Relaxed point defects in SiSe2 (Ibam)

Each is one defect in a periodic cell, named by the atoms that it adds and removes. Nearby atoms may have rearranged, and its site needn't be the most stable one. Unless it was free, the lattice is the bulk crystal's, which may come from another functional.

Mn in place of one Si atom (MnSe32Si15, charge +1, atomic moments summing to 2.3 μB), relaxed in r2SCAN+rVV10:
48
Lattice="0 0 -11.6978 -11.9968 0 0 -5.9984 9.575 -5.8489" pbc="T T T"
Mn -6.014 9.531 -16.19
Se -13.839 6.137 -14.568
Se -16.739 8.317 -14.644
Se -10.66 8.434 -14.609
Se -7.66 5.916 -14.501
Si -6.018 9.509 -13.207
Si -9.043 4.744 -13.106
Si -3.052 4.828 -13.132
Se -10.788 1.254 -11.86
Se -4.717 1.222 -11.694
Se -13.663 3.656 -11.745
Se -7.3 8.324 -11.732
Se -13.251 8.367 -11.685
Se -7.846 3.453 -11.644
Se -4.38 5.883 -11.603
Se -10.3 5.96 -11.638
Si -5.987 0.019 -10.222
Si -9.042 4.735 -10.178
Si -14.954 4.752 -10.214
Si -11.981 9.574 -10.218
Se -16.699 8.409 -8.863
Se -1.344 1.085 -8.786
Se -7.304 1.172 -8.752
Se -7.652 5.898 -8.787
Se -13.706 6.026 -8.785
Se -10.663 8.417 -8.754
Se -4.097 3.455 -8.714
Se -10.336 3.636 -8.651
Si -5.984 0.013 -7.293
Si -14.908 4.793 -7.286
Si -8.954 4.812 -7.257
Se -7.311 8.382 -6.063
Se -10.706 1.163 -5.953
Se -4.315 5.943 -5.894
Se -4.707 1.212 -5.826
Se -7.701 3.592 -5.79
Se -13.583 3.734 -5.76
Se -10.147 6.108 -5.793
Se -13.264 8.379 -5.829
Si -0.006 0 -4.479
Si -15.006 4.857 -4.369
Si -8.956 4.82 -4.33
Se -1.313 1.235 -3.074
Se -7.311 1.156 -2.914
Se -4.272 3.608 -2.929
Se -10.345 3.654 -2.935
Si -0.032 0.045 -1.611
Si -5.99 0.003 -1.45

Mn in place of one Si atom (MnSe32Si15, charge -1, atomic moments summing to 3.7 μB), relaxed in r2SCAN+rVV10:
48
Lattice="0 0 -11.6978 -11.9968 0 0 -5.9984 9.575 -5.8489" pbc="T T T"
Se -13.675 5.956 -14.629
Se -7.717 6.011 -14.602
Se -10.719 8.371 -14.621
Se -16.531 8.498 -14.496
Si -14.976 4.793 -13.155
Si -8.983 4.773 -13.156
Si -6.006 9.564 -13.182
Se -10.534 1.074 -11.853
Se -4.728 1.212 -11.697
Se -13.714 3.56 -11.701
Se -7.686 3.608 -11.678
Se -10.315 5.929 -11.699
Se -4.239 6.012 -11.694
Se -7.23 8.302 -11.68
Se -13.293 8.4 -11.699
Mn -11.994 0 -10.251
Si -6.002 9.573 -10.251
Si -5.993 0.001 -10.234
Si -14.981 4.779 -10.241
Si -9.013 4.769 -10.222
Se -7.266 1.208 -8.773
Se -10.272 3.552 -8.755
Se -4.309 3.621 -8.783
Se -13.688 5.951 -8.765
Se -7.761 6.009 -8.774
Se -16.754 8.332 -8.809
Se -10.696 8.397 -8.773
Se -1.477 1.054 -8.646
Si -5.994 0.003 -7.311
Si -9.008 4.789 -7.307
Si -3.015 4.79 -7.306
Se -7.472 8.52 -6.003
Se -4.275 6.026 -5.851
Se -4.697 1.182 -5.846
Se -10.775 1.258 -5.842
Se -13.754 3.572 -5.846
Se -7.678 3.633 -5.849
Se -10.297 5.964 -5.828
Se -13.26 8.365 -5.845
Si -5.997 0.002 -4.386
Si -15.005 4.806 -4.391
Si -8.979 4.798 -4.372
Se -1.249 1.254 -2.971
Se -7.297 1.178 -2.921
Se -10.234 3.556 -2.927
Se -4.305 3.636 -2.917
Si -5.997 0.001 -1.459
Si -0.007 0.009 -1.472

Mn in place of one Si atom (MnSe32Si15, charge -3, atomic moments summing to 4 μB), relaxed in r2SCAN+rVV10:
48
Lattice="0 0 -11.6978 -11.9968 0 0 -5.9984 9.575 -5.8489" pbc="T T T"
Mn -17.962 9.569 -16.079
Se -7.75 6.033 -14.667
Se -13.652 5.964 -14.601
Se -10.69 8.39 -14.625
Se -16.593 8.314 -14.386
Si -8.982 4.776 -13.202
Si -14.975 4.812 -13.12
Se -10.645 1.296 -11.934
Se -4.715 1.226 -11.705
Se -13.715 3.564 -11.67
Se -7.63 3.66 -11.728
Se -10.324 5.929 -11.745
Se -4.231 6.043 -11.653
Se -13.281 8.365 -11.7
Se -7.278 8.352 -11.683
Si -8.99 4.789 -10.264
Si -5.991 0.01 -10.237
Si -14.99 4.781 -10.206
Si -6.016 9.569 -10.237
Se -7.288 1.207 -8.776
Se -10.25 3.539 -8.813
Se -4.338 3.615 -8.758
Se -7.773 6.064 -8.807
Se -16.713 8.363 -8.815
Se -10.7 8.381 -8.773
Se -13.68 5.947 -8.725
Se -1.375 1.272 -8.573
Si -11.998 0.009 -7.356
Si -9.017 4.804 -7.356
Si -5.996 0.006 -7.312
Si -3.01 4.758 -7.269
Si -6.003 9.554 -7.271
Se -7.329 8.246 -6.042
Se -7.674 3.648 -5.896
Se -10.375 5.908 -5.874
Se -10.75 1.239 -5.81
Se -4.712 1.22 -5.849
Se -13.759 3.514 -5.804
Se -4.267 6.021 -5.824
Se -13.276 8.362 -5.841
Si -5.999 0.004 -4.387
Si -14.991 4.795 -4.362
Si -9.008 4.787 -4.42
Se -10.223 3.519 -2.958
Se -7.306 1.194 -2.925
Se -1.317 1.173 -2.942
Se -4.305 3.63 -2.874
Si -6.003 0.002 -1.462

Mn in place of one Si atom (MnSe32Si15, charge -2, atomic moments summing to 4.5 μB), relaxed in r2SCAN+rVV10:
48
Lattice="0 0 -11.6978 -11.9968 0 0 -5.9984 9.575 -5.8489" pbc="T T T"
Mn -17.958 9.574 -16.099
Se -13.636 5.925 -14.609
Se -7.758 6.031 -14.65
Se -10.7 8.39 -14.609
Se -16.588 8.312 -14.4
Si -8.981 4.754 -13.201
Si -14.974 4.824 -13.116
Se -10.649 1.312 -11.954
Se -4.687 1.172 -11.692
Se -13.742 3.556 -11.669
Se -7.633 3.657 -11.714
Se -10.331 5.894 -11.747
Se -4.204 6.074 -11.652
Se -7.271 8.349 -11.703
Se -13.305 8.415 -11.697
Si -8.995 4.782 -10.259
Si -6.017 9.571 -10.257
Si -5.986 0.005 -10.223
Si -14.993 4.787 -10.208
Se -7.267 1.207 -8.765
Se -10.237 3.534 -8.804
Se -4.359 3.658 -8.76
Se -7.798 6.075 -8.807
Se -16.714 8.375 -8.832
Se -10.72 8.376 -8.765
Se -13.67 5.907 -8.715
Se -1.377 1.277 -8.591
Si -11.998 0.008 -7.376
Si -9.018 4.811 -7.353
Si -5.99 0.009 -7.3
Si -3.02 4.757 -7.268
Si -11.997 9.572 -7.297
Si -6.005 9.563 -7.286
Se -7.323 8.245 -6.059
Se -7.665 3.676 -5.898
Se -10.371 5.905 -5.868
Se -10.758 1.241 -5.829
Se -4.692 1.175 -5.827
Se -13.789 3.5 -5.814
Se -4.247 6.027 -5.816
Se -13.294 8.402 -5.827
Si -6.004 0 -4.375
Si -14.991 4.789 -4.362
Si -9.002 4.792 -4.413
Se -1.319 1.172 -2.964
Se -10.201 3.499 -2.967
Se -7.29 1.187 -2.906
Se -4.321 3.674 -2.868

Mn in place of one Si atom (MnSe32Si15, atomic moments summing to 2.9 μB), relaxed in r2SCAN+rVV10:
48
Lattice="0 0 -11.6978 -11.9968 0 0 -5.9984 9.575 -5.8489" pbc="T T T"
Mn -6.025 9.564 -16.2
Se -16.751 8.346 -14.653
Se -13.77 6.075 -14.58
Se -10.685 8.402 -14.588
Se -7.703 5.952 -14.527
Si -6.031 9.546 -13.227
Si -9.028 4.747 -13.107
Si -3.024 4.817 -13.137
Se -10.737 1.202 -11.892
Se -7.309 8.342 -11.765
Se -4.705 1.209 -11.657
Se -13.693 3.616 -11.719
Se -13.262 8.381 -11.656
Se -7.777 3.511 -11.645
Se -10.309 5.941 -11.64
Se -4.325 5.945 -11.637
Si -6.007 9.566 -10.346
Si -5.99 0.005 -10.202
Si -9.024 4.744 -10.18
Si -14.969 4.771 -10.219
Se -16.706 8.375 -8.898
Se -1.322 1.169 -8.792
Se -7.691 5.938 -8.762
Se -13.691 5.997 -8.774
Se -7.3 1.172 -8.738
Se -4.183 3.525 -8.73
Se -10.302 3.593 -8.68
Se -10.673 8.411 -8.739
Si -5.99 0.004 -7.276
Si -14.94 4.796 -7.287
Si -8.972 4.793 -7.26
Se -7.321 8.389 -6.064
Se -10.717 1.182 -5.952
Se -4.28 5.991 -5.871
Se -4.706 1.21 -5.821
Se -7.697 3.594 -5.791
Se -13.644 3.667 -5.789
Se -10.208 6.045 -5.795
Se -13.267 8.389 -5.824
Si -5.978 0.01 -4.352
Si -14.995 4.841 -4.369
Si -8.976 4.798 -4.33
Se -1.3 1.219 -3.073
Se -7.281 1.19 -2.893
Se -10.307 3.598 -2.911
Se -4.281 3.622 -2.924
Si -0.02 0.009 -1.619
Si -5.98 0.014 -1.431

Mn in place of one Si atom (MnSe32Si15, charge +2, atomic moments summing to 1.6 μB), loosely relaxed in r2SCAN+rVV10:
48
Lattice="0 0 -11.6978 -11.9968 0 0 -5.9984 9.575 -5.8489" pbc="T T T"
Mn -6.035 9.528 -16.247
Se -16.714 8.317 -14.723
Se -13.817 6.137 -14.56
Se -10.663 8.445 -14.591
Se -7.688 5.9 -14.526
Si -6.035 9.492 -13.285
Si -9.046 4.737 -13.097
Si -15.021 4.834 -13.11
Se -10.728 1.213 -11.898
Se -7.293 8.3 -11.799
Se -4.714 1.252 -11.66
Se -13.627 3.681 -11.713
Se -13.238 8.39 -11.651
Se -7.818 3.477 -11.637
Se -4.351 5.905 -11.594
Se -10.309 5.955 -11.635
Si -6.007 9.555 -10.387
Si -5.988 0.048 -10.191
Si -9.042 4.739 -10.175
Si -14.939 4.772 -10.194
Se -1.396 1.078 -8.85
Se -16.689 8.409 -8.912
Se -7.671 5.887 -8.754
Se -13.689 6.029 -8.751
Se -7.292 1.204 -8.712
Se -4.104 3.48 -8.706
Se -10.355 3.624 -8.676
Se -10.659 8.434 -8.713
Si -5.97 0.029 -7.264
Si -14.912 4.799 -7.264
Si -8.982 4.776 -7.251
Se -7.37 8.396 -6.105
Se -10.733 1.153 -6.025
Se -4.314 5.946 -5.866
Se -4.678 1.217 -5.8
Se -7.731 3.549 -5.786
Se -10.191 6.054 -5.784
Se -13.27 8.417 -5.8
Se -13.582 3.732 -5.749
Si -5.964 0.018 -4.339
Si -8.988 4.773 -4.325
Si -14.999 4.855 -4.347
Se -1.315 1.204 -3.113
Se -7.294 1.187 -2.894
Se -10.366 3.626 -2.899
Se -4.253 3.609 -2.895
Si -0.024 0.028 -1.648
Si -5.986 0.033 -1.42
